Relaxed crystal structures

Pr2(CN2)3 (C2/m), relaxed in r2SCAN+rVV10:
{"group": "C2/m", "cell": {"a": 14.881, "b": 3.985, "c": 5.349, "beta": 95.95}, "sites": [["Pr", "4i", 0.1348, 0, 0.5742], ["C", "2a", 0, 0, 0], ["C", "4i", 0.3278, 0, 0.9034], ["N", "4i", 0.0117, 0, 0.2299], ["N", "4i", 0.3107, 0, 0.6714], ["N", "4i", 0.3417, 0, 0.1305]]}

Cu2SO4 (Fddd), relaxed in r2SCAN+rVV10:
{"group": "Fddd", "origin": 2, "cell": {"a": 4.298, "b": 10.918, "c": 14.479}, "sites": [["Cu", "16g", 0.125, 0.125, 0.4303], ["S", "8a", 0.125, 0.125, 0.125], ["O", "32h", 0.0709, 0.2971, 0.4355]]}
